Relaxed structures: Cd(0001) on Zr-ended Zr2SnC(0001) (211 MAX structure)

The metal film is strained to fit the substrate, and the learned potential PET-MAD placed it. DFT then relaxed the substrate's upper half and the film's two nearest planes, with the rest of the film rigid.

The interface (14 C, 36 Cd, 14 Sn and 28 Zr atoms), relaxed in r2SCAN+rVV10:
92
Lattice="1.6828 -8.7439 0 8.4138 -2.9146 0 0 0 34.3208" pbc="T T F"
Sn 6.731 -9.714 5.5
Sn 1.683 -6.799 5.5
Sn 5.048 -6.799 5.5
Sn 8.413 -6.799 5.5
Sn 3.365 -3.885 5.5
Sn 6.731 -3.885 5.5
Sn 1.682 -0.97 5.5
Zr 8.414 -10.687 8.073
Zr 3.366 -7.773 8.073
Zr 6.731 -7.773 8.073
Zr 1.683 -4.858 8.073
Zr 5.048 -4.858 8.073
Zr 8.414 -4.858 8.073
Zr 3.366 -1.943 8.073
C 5.048 -8.744 9.316
C 8.414 -8.744 9.316
C 3.365 -5.829 9.316
C 6.731 -5.829 9.316
C 1.683 -2.914 9.316
C 5.048 -2.914 9.316
C 0 0 9.316
Zr 6.731 -9.715 10.563
Zr 1.683 -6.801 10.563
Zr 5.048 -6.801 10.563
Zr 8.414 -6.801 10.563
Zr 3.365 -3.886 10.563
Zr 6.731 -3.886 10.563
Zr 1.683 -0.971 10.563
Sn 8.403 -10.694 12.967
Sn 3.36 -7.772 12.967
Sn 6.733 -7.759 12.967
Sn 1.665 -4.851 12.967
Sn 5.045 -4.843 12.967
Sn 8.404 -4.85 12.974
Sn 3.344 -1.928 12.967
Zr 6.727 -9.718 15.368
Zr 1.672 -6.816 15.375
Zr 5.06 -6.802 15.375
Zr 8.416 -6.787 15.404
Zr 3.354 -3.875 15.374
Zr 6.737 -3.9 15.408
Zr 1.663 -0.973 15.406
C 5.039 -8.735 16.628
C 8.421 -8.746 16.625
C 3.361 -5.831 16.587
C 5.037 -2.927 16.628
C 6.741 -5.833 16.674
C 1.675 -2.903 16.669
C 8.4 -2.925 16.675
Zr 6.741 -7.807 17.849
Zr 3.348 -7.735 17.847
Zr 1.716 -4.865 17.841
Zr 5.016 -4.893 17.845
Zr 8.371 -10.682 17.853
Zr 3.382 -1.918 17.85
Zr 8.415 -4.857 17.969
Cd 6.7 -9.722 20.375
Cd 3.967 -9.029 20.444
Cd 8.686 -7.736 20.433
Cd 3.33 -5.838 20.361
Cd 5.75 -3.694 20.448
Cd 9.748 -10.689 20.469
Cd 5.989 -6.633 20.458
Cd 2.668 -3.142 20.452
Cd 8.361 -4.887 21.026
Cd 8.377 -9.431 23.13
Cd 5.578 -8.43 23.139
Cd 5.003 -5.494 23.139
Cd 2.177 -4.573 23.13
Cd 4.427 -2.606 23.139
Cd 2.793 -7.48 23.15
Cd 7.789 -6.543 23.424
Cd 7.225 -3.546 23.424
Cd 1.684 -1.639 23.419
Cd 9.489 -10.712 26.021
Cd 6.684 -9.74 26.021
Cd 3.879 -8.768 26.021
Cd 8.928 -7.797 26.021
Cd 6.123 -6.825 26.021
Cd 3.319 -5.854 26.021
Cd 8.367 -4.882 26.021
Cd 5.562 -3.911 26.021
Cd 2.758 -2.939 26.021
Cd 8.367 -9.416 28.806
Cd 5.562 -8.445 28.806
Cd 2.758 -7.473 28.806
Cd 7.806 -6.502 28.806
Cd 5.001 -5.53 28.806
Cd 2.197 -4.559 28.806
Cd 7.245 -3.587 28.806
Cd 4.44 -2.615 28.806
Cd 1.636 -1.644 28.806

The strained film alone (36 Cd atoms), relaxed in r2SCAN+rVV10:
36
Lattice="1.6828 -8.7439 0 8.4138 -2.9146 0 0 0 34.3208" pbc="T T F"
Cd 3.321 -5.852 20.329
Cd 9.489 -10.709 20.425
Cd 6.686 -9.737 20.358
Cd 3.885 -8.753 20.422
Cd 8.939 -7.804 20.42
Cd 6.124 -6.826 20.432
Cd 8.369 -4.879 20.44
Cd 5.55 -3.911 20.428
Cd 2.762 -2.935 20.43
Cd 8.364 -9.415 23.234
Cd 5.565 -8.447 23.237
Cd 2.758 -7.466 23.247
Cd 7.81 -6.498 23.23
Cd 2.204 -4.563 23.246
Cd 7.247 -3.589 23.233
Cd 4.443 -2.612 23.239
Cd 1.634 -1.643 23.233
Cd 4.995 -5.534 23.251
Cd 9.489 -10.712 26.021
Cd 6.684 -9.74 26.021
Cd 3.879 -8.768 26.021
Cd 8.928 -7.797 26.021
Cd 6.123 -6.825 26.021
Cd 3.319 -5.854 26.021
Cd 8.367 -4.882 26.021
Cd 5.562 -3.911 26.021
Cd 2.758 -2.939 26.021
Cd 8.367 -9.416 28.806
Cd 5.562 -8.445 28.806
Cd 2.758 -7.473 28.806
Cd 7.806 -6.502 28.806
Cd 5.001 -5.53 28.806
Cd 2.197 -4.559 28.806
Cd 7.245 -3.587 28.806
Cd 4.44 -2.615 28.806
Cd 1.636 -1.644 28.806

The substrate's slab alone (14 C, 14 Sn and 28 Zr atoms), relaxed in r2SCAN+rVV10:
56
Lattice="1.6828 -8.7439 0 8.4138 -2.9146 0 0 0 34.3208" pbc="T T F"
Sn 6.731 -9.714 5.5
Sn 1.683 -6.799 5.5
Sn 5.048 -6.799 5.5
Sn 8.413 -6.799 5.5
Sn 3.365 -3.885 5.5
Sn 6.731 -3.885 5.5
Sn 1.682 -0.97 5.5
Zr 8.414 -10.687 8.073
Zr 3.366 -7.773 8.073
Zr 6.731 -7.773 8.073
Zr 1.683 -4.858 8.073
Zr 5.048 -4.858 8.073
Zr 8.414 -4.858 8.073
Zr 3.366 -1.943 8.073
C 5.048 -8.744 9.316
C 8.414 -8.744 9.316
C 3.365 -5.829 9.316
C 6.731 -5.829 9.316
C 1.683 -2.914 9.316
C 5.048 -2.914 9.316
C 0 0 9.316
Zr 6.731 -9.715 10.563
Zr 1.683 -6.801 10.563
Zr 5.048 -6.801 10.563
Zr 8.414 -6.801 10.563
Zr 3.365 -3.886 10.563
Zr 6.731 -3.886 10.563
Zr 1.683 -0.971 10.563
Sn 8.414 -10.687 12.969
Sn 3.366 -7.772 12.969
Sn 6.731 -7.772 12.969
Sn 1.683 -4.858 12.969
Sn 5.048 -4.858 12.969
Sn 8.414 -4.858 12.969
Sn 3.366 -1.943 12.969
Zr 6.73 -9.72 15.391
Zr 1.681 -6.805 15.391
Zr 5.047 -6.805 15.391
Zr 8.412 -6.805 15.391
Zr 3.364 -3.89 15.391
Zr 6.73 -3.89 15.391
Zr 1.681 -0.976 15.391
C 5.047 -8.748 16.645
C 8.412 -8.748 16.645
C 3.364 -5.834 16.645
C 6.729 -5.834 16.645
C 1.681 -2.919 16.645
C 5.047 -2.919 16.645
C 8.412 -2.919 16.645
Zr 8.412 -10.691 17.868
Zr 3.364 -7.777 17.868
Zr 6.729 -7.777 17.868
Zr 1.681 -4.862 17.868
Zr 5.047 -4.862 17.868
Zr 8.412 -4.862 17.868
Zr 3.364 -1.947 17.868

The strained film alone (36 Cd atoms), relaxed in r2SCAN+rVV10:
36
Lattice="1.6828 -8.7439 0 8.4138 -2.9146 0 0 0 34.3208" pbc="T T F"
Cd 9.478 -10.714 20.164
Cd 6.674 -9.742 20.164
Cd 3.869 -8.771 20.164
Cd 8.917 -7.799 20.164
Cd 6.113 -6.828 20.164
Cd 3.308 -5.856 20.164
Cd 8.357 -4.885 20.164
Cd 5.552 -3.913 20.164
Cd 2.747 -2.942 20.164
Cd 8.357 -9.419 22.972
Cd 5.552 -8.447 22.972
Cd 2.748 -7.476 22.972
Cd 7.796 -6.504 22.972
Cd 4.991 -5.532 22.972
Cd 2.187 -4.561 22.972
Cd 7.235 -3.589 22.972
Cd 4.43 -2.618 22.972
Cd 1.626 -1.646 22.972
Cd 9.479 -10.716 25.738
Cd 6.674 -9.744 25.738
Cd 3.87 -8.772 25.738
Cd 8.918 -7.801 25.738
Cd 6.114 -6.829 25.738
Cd 3.309 -5.858 25.738
Cd 8.357 -4.886 25.738
Cd 5.553 -3.915 25.738
Cd 2.748 -2.943 25.738
Cd 8.357 -9.42 28.524
Cd 5.553 -8.449 28.524
Cd 2.748 -7.477 28.524
Cd 7.796 -6.506 28.524
Cd 4.992 -5.534 28.524
Cd 2.187 -4.562 28.524
Cd 7.235 -3.591 28.524
Cd 4.431 -2.619 28.524
Cd 1.626 -1.648 28.524
